Relaxed surfaces of MnVTi2 (Fm-3m)

Miller indices refer to the conventional cell with roughly a = 6.0 Å. A slab's termination, or an adsorbate's site, needn't be the most stable one. Unless it was free, the lattice is the bulk crystal's, which may come from another functional.

A (110) slab (10 Mn, 20 Ti and 10 V atoms, net moment 14.2 μB), relaxed in r2SCAN:
40
Lattice="7.6852 0 0 -2.4732 7.1348 0 0 0 23.4195" pbc="T T F"
V 0.066 5.351 7.314
V 5.146 1.784 7.366
Mn 7.648 0.012 7.452
Ti 2.649 0.862 7.529
Ti -0.043 2.705 7.529
Mn 2.643 3.556 7.452
Ti 5.248 4.427 7.504
Ti 2.57 6.275 7.504
Mn 3.866 0.001 9.506
V 1.303 1.784 9.526
Mn 6.425 3.567 9.506
Ti 1.254 4.486 9.524
Ti -1.122 6.217 9.524
Ti 6.402 0.945 9.561
Ti 3.89 2.623 9.561
V 3.909 5.351 9.577
Mn 0.032 0.007 11.71
Ti 2.591 0.854 11.71
V 5.146 1.784 11.71
Ti 0.015 2.714 11.71
Mn 2.574 3.561 11.71
Ti 5.245 4.449 11.71
V 0.066 5.351 11.71
Ti 2.573 6.253 11.71
V 3.909 5.351 13.843
Mn 3.866 0.001 13.914
Ti 6.402 0.945 13.858
V 1.303 1.784 13.894
Ti 3.89 2.623 13.858
Mn 6.425 3.567 13.914
Ti 1.254 4.486 13.895
Ti -1.122 6.217 13.895
Ti 2.649 0.862 15.89
Ti -0.043 2.705 15.89
Ti 5.248 4.427 15.915
Ti 2.57 6.275 15.915
Mn 7.648 0.012 15.967
Mn 2.643 3.556 15.967
V 5.146 1.784 16.054
V 0.066 5.351 16.106

A (311) slab (12 Mn, 24 Ti and 12 V atoms, net moment 13.6 μB), relaxed in r2SCAN:
48
Lattice="7.6852 0 0 -2.4732 8.3614 0 0 0 25.8605" pbc="T T F"
V 3.788 1.133 7.174
Ti 5.354 3.808 8.024
Ti 4.068 8.06 8.024
Mn 2.781 3.127 8.363
Mn 1.537 7.249 8.368
Ti 0.063 2.254 8.848
Ti -1.232 6.488 8.893
V 5.144 1.522 9.148
V 3.851 5.685 9.156
Ti 2.441 0.727 9.547
Ti 1.152 4.884 9.632
Mn 6.413 4.19 10.13
Mn 5.174 8.327 10.13
Ti 3.988 3.448 10.591
Ti 2.735 7.637 10.587
V 1.349 2.668 11.021
V 0.125 6.86 11.017
Ti 6.475 1.914 11.448
Ti 5.262 6.107 11.523
Mn 3.815 1.127 11.93
Mn 2.56 5.31 11.981
Ti 1.309 0.377 12.362
Ti 0.048 4.572 12.374
V 5.146 3.795 12.93
V 3.909 7.976 12.93
Ti 2.558 3.019 13.487
Ti 1.297 7.214 13.498
Mn 0.046 2.281 13.88
Mn -1.209 6.464 13.931
Ti 5.029 1.484 14.338
Ti 3.816 5.677 14.413
V 2.481 0.73 14.843
V 1.257 4.923 14.839
Ti 6.303 4.143 15.269
Ti 5.083 8.315 15.273
Mn 3.878 3.401 15.731
Mn 2.644 7.625 15.73
Ti 1.454 2.707 16.229
Ti 0.165 6.864 16.313
V 6.44 1.905 16.704
V 5.147 6.068 16.713
Ti 3.838 1.102 16.967
Ti 2.543 5.337 17.013
Mn 1.069 0.341 17.492
Mn -0.175 4.464 17.497
Ti 4.937 3.783 17.836
Ti 3.75 7.892 17.837
V -1.182 6.457 18.687

A (100) slab (8 Mn, 16 Ti and 8 V atoms, net moment 8.3 μB), relaxed in r2SCAN with the first 16 atoms held:
32
Lattice="4.3597 0 0 0 8.8357 0 0 0 25.5956" pbc="T T F"
Mn 2.18 2.16 10.453
V 0 4.36 10.459
Mn 2.18 6.56 10.465
V 0 8.778 10.459
Ti 0 2.161 11.984
Ti 2.18 4.373 11.981
Ti 0 6.498 12.04
Ti 2.18 8.71 12.037
V 2.18 2.093 13.562
Mn 0 4.311 13.556
V 2.18 6.511 13.562
Mn 0 8.711 13.568
Ti 0 2.026 15.14
Ti 2.18 4.312 15.087
Ti 0 6.525 15.084
Ti 2.18 8.649 15.143
V 2.18 2.151 7.235
Mn 0 4.459 7.259
Mn 0 8.755 7.32
V 2.18 6.651 7.473
Ti 2.18 0.153 8.939
Ti 0 2.214 8.88
Ti 2.18 4.197 8.964
Ti 0 6.58 9.006
V 0 4.251 16.606
Mn 2.18 2.018 16.686
Mn 2.18 6.502 16.667
V 0 8.71 16.672
Ti 2.18 4.323 17.968
Ti 0 6.473 17.99
Ti 0 2.064 18.063
Ti 2.18 8.639 18.087

A (331) slab (16 Mn, 32 Ti and 16 V atoms, net moment 10.3 μB), relaxed in r2SCAN with the first 24 atoms held:
64
Lattice="8.7195 0 0 2.1799 9.6086 0 0 0 25.7228" pbc="T T F"
Ti 4.36 8.134 10.914
Ti 8.719 8.134 10.914
V 2.18 6.588 11.24
V 6.54 6.588 11.24
Ti 4.36 5.043 11.565
Ti 8.719 5.043 11.565
Mn 2.18 3.56 11.946
Mn 6.54 3.56 11.946
Ti 4.36 2.019 12.276
Ti 8.719 2.019 12.276
V 2.18 0.548 12.666
V 6.54 0.548 12.666
Ti 2.18 8.685 13.057
Ti 6.54 8.685 13.057
Mn 4.36 7.144 13.387
Mn 8.719 7.144 13.387
Ti 2.18 5.661 13.767
Ti 6.54 5.661 13.767
V 4.36 4.116 14.093
V 8.719 4.116 14.093
Ti 2.18 2.57 14.419
Ti 6.54 2.57 14.419
Mn 4.36 1.087 14.799
Mn 8.719 1.087 14.799
Ti 4.361 4.495 7.554
Ti 8.719 4.497 7.554
Mn 2.18 2.574 7.772
Mn 6.54 2.573 7.771
Ti 4.359 1.005 8.259
Ti 8.72 1.004 8.259
V 4.361 9.007 8.416
V 8.719 9.008 8.416
Ti 2.18 7.495 8.761
Ti 6.54 7.49 8.758
Mn 4.36 6.15 9.269
Mn 8.72 6.15 9.267
Ti 2.18 4.628 9.352
Ti 6.54 4.626 9.352
V 4.361 3.07 9.763
V 8.72 3.07 9.762
Ti 2.18 1.442 10.183
Ti 6.54 1.441 10.183
Mn 2.18 9.559 10.457
Mn 6.539 9.557 10.453
Ti 8.719 9.232 15.103
Ti 4.347 9.243 15.156
V 2.166 7.61 15.565
V 6.535 7.632 15.557
Ti 4.371 6.071 16.002
Ti 8.664 6.058 15.993
Mn 2.216 4.515 16.129
Mn 6.518 4.581 16.182
Ti 4.452 3.078 16.443
Ti 8.693 3.107 16.477
V 6.545 1.532 16.947
V 2.181 1.731 16.967
Ti 4.336 0.088 17.092
Ti 8.722 0.119 17.075
Mn 8.729 8.22 17.519
Mn 4.308 8.086 17.603
Ti 1.997 6.237 17.79
Ti 6.602 6.48 17.873
V 6.834 3.791 18.279
V 4.525 4.854 18.355

A (221) slab (20 Mn, 40 Ti and 20 V atoms, net moment 18 μB), relaxed in r2SCAN:
80
Lattice="8.8357 0 0 -0.2309 13.155 0 0 0 25.0011" pbc="T T F"
Ti -0.088 10.164 7.511
Ti 4.242 10.275 7.521
V 2.136 4.568 7.863
Mn 6.459 12.25 7.924
Mn 1.995 12.317 7.954
V 4.425 6.075 8.143
Ti 1.949 7.391 8.413
Ti 6.891 7.388 8.367
Ti 4.399 0.739 8.548
Ti 0.002 0.891 8.551
V 2.201 2.217 8.935
V 6.597 2.31 8.858
Mn 4.305 8.568 9.077
Mn -0.109 8.752 9.167
Ti 6.459 10.049 9.329
Ti 2.115 10.092 9.436
Ti 4.332 3.609 9.52
Ti 0.011 3.674 9.51
V -0.153 11.671 9.65
V 4.283 11.629 9.766
Mn 2.215 5.074 10.027
Mn 6.496 5.175 10.026
Ti -0.014 6.498 10.333
Ti 6.627 0.107 10.384
Ti 2.301 0.007 10.452
Ti 4.288 6.607 10.641
Mn -0.005 1.507 10.879
Mn 4.4 1.459 10.896
V 2.044 7.934 10.978
V 6.571 7.945 11.003
Ti 2.156 2.898 11.536
Ti 6.612 2.863 11.489
Ti 4.214 9.479 11.523
Ti -0.046 9.554 11.49
Mn 2.055 10.957 11.909
V 4.348 4.361 11.998
V 8.755 4.434 12.017
Mn 6.451 10.972 11.975
Ti -0.155 12.473 12.291
Ti 4.197 12.42 12.352
Ti 2.141 5.83 12.649
Ti 6.493 5.777 12.71
V 2.221 0.734 13.003
V 6.65 0.661 12.984
Mn -0.113 7.278 13.027
Mn 4.283 7.292 13.092
Ti 4.413 2.196 13.465
Ti 8.792 2.232 13.512
Ti 6.384 8.696 13.511
Ti 2.125 8.771 13.478
V 4.294 10.316 14.023
V 8.603 10.305 13.998
Mn 2.169 3.635 14.105
Mn 6.574 3.588 14.122
Ti 2.05 11.643 14.361
Ti 4.268 5.087 14.549
Ti -0.058 4.987 14.617
Ti 6.352 11.752 14.668
Mn 4.354 0.021 14.974
Mn -0.157 13.075 14.976
V 2.055 6.621 15.236
V 6.492 6.579 15.351
Ti 6.558 1.421 15.491
Ti 2.237 1.486 15.481
Ti 4.223 8.157 15.565
Ti -0.121 8.201 15.672
Mn 6.447 9.498 15.834
Mn 2.034 9.682 15.924
V -0.028 2.785 16.143
V 4.368 2.878 16.066
Ti 6.567 4.204 16.451
Ti 2.17 4.356 16.454
Ti 4.39 10.859 16.589
Ti 8.283 10.862 16.635
V 1.913 12.175 16.858
Mn 4.343 5.933 17.048
V 4.433 0.527 17.138
Mn 8.715 6 17.077
Ti 2.096 7.974 17.48
Ti 6.426 8.086 17.49

A (210) slab (16 Mn, 32 Ti and 16 V atoms, net moment 19.3 μB), relaxed in r2SCAN with the first 24 atoms held:
64
Lattice="7.6852 0 0 2.4732 11.2665 0 0 0 25.0692" pbc="T T F"
Ti 3.761 0.018 10.817
Ti 2.555 2.813 10.791
Ti 1.248 5.631 10.792
Ti 7.541 8.467 10.816
Mn 1.247 0.57 11.491
V 7.619 3.389 11.494
Mn 6.305 6.208 11.497
V 5.013 9.022 11.494
Ti 6.305 1.147 12.196
Ti 4.997 3.964 12.197
Ti 3.792 6.759 12.171
Ti 2.484 9.577 12.172
V 3.776 1.702 12.875
Mn 2.484 4.516 12.872
V 8.855 7.335 12.875
Mn 7.542 10.154 12.877
Ti 1.248 2.257 13.553
Ti 7.541 5.093 13.577
Ti 6.234 7.91 13.578
Ti 5.028 10.706 13.552
V 7.619 0.015 14.255
Mn 6.305 2.833 14.258
V 5.013 5.648 14.255
Mn 3.72 8.462 14.252
Mn 0.061 0.091 7.383
Mn 5.245 5.699 7.382
V 3.873 8.591 7.381
V 6.866 2.905 7.487
Ti 2.504 6.328 8.136
Ti 9.027 9.002 8.146
Ti 5.122 0.708 8.175
Ti 3.897 3.345 8.205
V 2.451 1.139 8.597
V 7.482 6.726 8.679
Mn 6.338 9.556 8.725
Mn 1.21 3.978 8.794
Ti 6.246 4.419 9.501
Ti 4.838 7.379 9.469
Ti 3.74 10.146 9.481
Ti 7.689 1.619 9.57
V 3.732 5.064 10.038
Mn 5.09 2.235 10.082
Mn 2.414 7.897 10.059
V 8.799 10.683 10.145
Ti 2.435 6.257 14.926
Ti 8.829 8.962 14.94
Ti 5.018 0.657 14.994
Ti 3.787 3.338 14.981
Mn 2.466 1.116 15.59
V 1.2 3.964 15.565
Mn 7.573 6.772 15.595
V 6.304 9.593 15.602
Ti 7.537 1.77 16.16
Ti 6.29 4.52 16.177
Ti 4.965 7.349 16.179
Ti 3.746 10.112 16.178
Mn 3.559 5.081 16.998
V 2.355 7.877 17.035
Mn 8.712 10.611 17.001
V 5.019 2.275 17.119
Ti 2.307 2.661 17.414
Ti 8.624 5.586 17.442
Ti 6.04 11.262 17.448
Ti 7.372 8.272 17.467

A (111) slab (16 Mn, 32 Ti and 16 V atoms, net moment 13.4 μB), relaxed in r2SCAN with the first 28 atoms held:
64
Lattice="4.3597 0 0 0 15.1026 0 0 0 29.2226" pbc="T T F"
Ti 0 0 11.837
Ti 2.18 3.776 11.837
Ti 0 7.551 11.837
Ti 2.18 11.327 11.837
Mn 2.18 1.259 12.785
Mn 0 5.034 12.785
Mn 2.18 8.81 12.785
Mn 0 12.585 12.785
Ti 0 2.517 13.657
Ti 2.18 6.293 13.657
Ti 0 10.068 13.657
Ti 2.18 13.844 13.657
V 0 0 14.611
V 2.18 3.776 14.611
V 0 7.551 14.611
V 2.18 11.327 14.611
Ti 2.18 1.259 15.566
Ti 0 5.034 15.566
Ti 2.18 8.81 15.566
Ti 0 12.585 15.566
Mn 0 2.517 16.438
Mn 2.18 6.293 16.438
Mn 0 10.068 16.438
Mn 2.18 13.844 16.438
Ti 0 0 17.386
Ti 2.18 3.776 17.386
Ti 0 7.551 17.386
Ti 2.18 11.327 17.386
V 2.18 11.216 7.079
V 0 12.599 7.461
V 0 4.872 7.847
Ti 0 1.917 8.21
Ti 2.18 6.626 8.152
Ti 0 10.047 8.334
Ti 2.18 13.901 8.358
Mn 2.18 3.795 9.049
Mn 0 7.468 9.222
Mn 2.18 11.395 9.203
Mn 0 14.959 9.303
Ti 2.18 8.884 9.864
Ti 2.18 1.208 10.006
Ti 0 12.587 10.121
Ti 0 5.051 10.346
V 0 2.483 10.847
V 2.18 6.374 10.883
V 0 10.054 10.947
V 2.18 13.846 11.015
V 2.18 1.25 18.346
V 0 5.063 18.313
V 2.18 8.819 18.324
V 0 12.555 18.251
Ti 2.18 13.782 19.009
Ti 0 2.526 19.169
Ti 2.18 6.261 19.242
Ti 0 10.12 19.239
Mn 2.18 3.812 19.851
Mn 2.18 11.432 19.935
Mn 0 7.595 20.045
Mn 0 15.065 20.184
Ti 0 4.769 20.842
Ti 2.18 9.287 20.902
Ti 0 12.338 20.948
Ti 2.18 1.778 20.966
V 2.18 14.016 21.51
